Relaxed structures from a DFT study of the aqueous equilibrium [SiO2(OH)2]²⁻ + C2H4O3 ⇌ [SiO(C2H2O3)(OH)2]²⁻ + H2O; ligand, in any protonation state: glycolate

They can include metastable forms and fragments. Learned potentials proposed many of the starting structures.

A dissolved species (2 C, 4 H, 6 O and 1 Si atoms, charge -2, singlet), relaxed in B3LYP-D4 in a continuum of water:
13
pbc="F F F"
Si 1.272 0.994 0.077
O -0.19 0.769 -0.715
C -1.259 -0.049 -0.287
C -1.113 -1.554 -0.582
O 0.022 -2.018 -0.897
O -2.163 -2.238 -0.461
H -2.182 0.296 -0.778
H -1.421 0.043 0.804
O 2.02 -0.489 0.025
O 2.074 2.197 -0.532
O 0.906 1.16 1.708
H 0.647 2.052 1.98
H 1.387 -1.163 -0.341

A dissolved species (2 C, 6 H, 7 O and 1 Si atoms, charge -2, singlet), relaxed in B3LYP-D4 in a continuum of water:
16
pbc="F F F"
Si -0.13 0.669 -1.032
O -0.764 0.299 0.602
C -0.037 -0.236 1.669
C -0.066 -1.771 1.796
O -0.434 -2.458 0.797
O 0.313 -2.255 2.897
H -0.421 0.168 2.624
H 1.034 0.043 1.627
O 0.13 -0.959 -1.392
O 0.362 1.127 -2.678
O 1.147 1.555 -0.333
O -1.607 1.446 -1.345
H -0.116 -1.55 -0.639
H 1.048 0.54 -3.021
H 1.703 1.951 -1.017
H -2.165 1.431 -0.554

A dissolved species (2 C, 4 H, 6 O and 1 Si atoms, charge -2, singlet), relaxed in B3LYP-D4 in a continuum of water:
13
pbc="F F F"
Si 0.925 -0.372 1.173
O 0.802 0.158 -0.416
C -0.127 -0.329 -1.361
C -1.545 0.266 -1.266
O -2.309 0.007 -2.232
O -1.866 0.946 -0.248
H 0.254 -0.111 -2.372
H -0.235 -1.428 -1.289
O 2.26 0.446 1.754
O -0.408 0.297 1.92
O 1.091 -1.924 1.345
H -1.031 0.632 1.223
H 2.188 1.412 1.769

A dissolved species (2 C, 4 H, 6 O and 1 Si atoms, charge -2, singlet), relaxed in B3LYP-D4 in a continuum of water:
13
pbc="F F F"
Si 1.127 0.934 0.216
O -0.301 0.582 -0.598
C -1.386 -0.13 -0.042
C -1.241 -1.664 -0.049
O -0.114 -2.179 -0.309
O -2.283 -2.311 0.232
H -2.297 0.117 -0.611
H -1.571 0.17 1.007
O 1.998 1.812 -0.909
O 0.923 1.664 1.593
O 1.93 -0.522 0.27
H 1.297 -1.246 0.025
H 1.92 2.773 -0.824

A dissolved species with 12 outer waters (2 C, 28 H, 18 O and 1 Si atoms, charge -2, singlet), relaxed in B3LYP-D4 in a continuum of water:
49
pbc="F F F"
Si 0.644 0.322 -1.101
O -0.698 0.103 -2.061
C -1.886 -0.548 -1.662
C -1.742 -2.048 -1.381
O -0.609 -2.594 -1.456
O -2.814 -2.648 -1.077
H -2.632 -0.433 -2.464
H -2.31 -0.085 -0.754
O 1.503 1.547 -1.797
O 0.24 0.589 0.411
O 1.606 -1.011 -1.331
H 1.002 -1.785 -1.437
H 1.136 2.46 -1.646
O -3.128 -5.275 -0.491
H -3.012 -4.319 -0.736
H -3.542 -5.683 -1.265
O 0.903 3.579 3.001
H 1.387 2.735 2.789
H 1.502 4.29 2.728
O -0.874 2.94 0.93
H -0.337 3.272 1.686
H -0.47 2.041 0.733
O 4.452 0.958 1.079
H 4.436 1.323 0.156
H 5.319 1.189 1.444
O -1.439 -0.859 1.841
H -0.766 -0.359 1.289
H -0.994 -1.034 2.683
O -5.171 -1.346 -0.63
H -5.847 -2.03 -0.747
H -4.314 -1.808 -0.81
O 4.207 1.78 -1.498
H 4.413 2.714 -1.656
H 3.231 1.706 -1.64
O -0.288 -5.223 -0.664
H -0.355 -4.282 -0.953
H -1.23 -5.468 -0.555
O -3.084 1.423 1.902
H -2.587 0.575 1.94
H -2.406 2.06 1.59
O 3.541 -1.672 0.586
H 3.925 -0.8 0.812
H 2.853 -1.46 -0.082
O 1.964 1.182 2.353
H 1.352 0.927 1.604
H 2.863 1.162 1.961
O 0.414 3.962 -1.246
H -0.129 3.699 -0.458
H -0.228 4.231 -1.92

A dissolved species with 12 outer waters (2 C, 30 H, 19 O and 1 Si atoms, charge -2, singlet), relaxed in B3LYP-D4 in a continuum of water:
52
pbc="F F F"
Si -0.662 0.788 -0.423
O -1.009 0.784 1.346
C -0.147 0.27 2.325
C -0.347 -1.209 2.675
O -1.087 -1.923 1.942
O 0.28 -1.637 3.688
H -0.268 0.839 3.262
H 0.915 0.374 2.035
O -0.72 -0.892 -0.498
O -0.446 0.861 -2.188
O 0.802 1.575 -0.122
O -2.076 1.7 -0.64
H -0.935 -1.318 0.368
H 0.304 0.316 -2.51
H 1.353 1.791 -0.904
H -2.558 1.839 0.187
O 0.312 4.279 0.503
H 0.568 3.338 0.372
H -0.326 4.432 -0.232
O 1.849 -0.055 5.256
H 1.271 -0.615 4.678
H 2.086 -0.631 5.997
O 1.596 -0.821 -3.196
H 1.611 -0.769 -4.163
H 1.051 -1.623 -2.988
O 2.468 2.516 -2.213
H 1.725 2.849 -2.768
H 2.879 3.311 -1.843
O 1.023 -4.231 4
H 0.748 -3.281 3.906
H 1.989 -4.219 3.927
O -0.134 -2.746 -2.352
H -0.405 -2.075 -1.671
H 0.24 -3.491 -1.828
O -2.372 -0.463 -3.569
H -2.134 -1.391 -3.427
H -1.693 0.04 -3.047
O -1.598 4.287 -1.562
H -1.04 4.071 -2.341
H -1.863 3.394 -1.24
O -0.409 -4.554 1.614
H 0.17 -4.655 2.402
H -0.719 -3.619 1.707
O -1.633 3.271 2.337
H -1.476 2.349 2.017
H -0.994 3.783 1.798
O 0.074 3.108 -3.46
H -0.097 3.003 -4.407
H -0.198 2.241 -3.028
O 0.903 -4.789 -0.756
H 0.435 -4.727 0.119
H 0.693 -5.674 -1.09
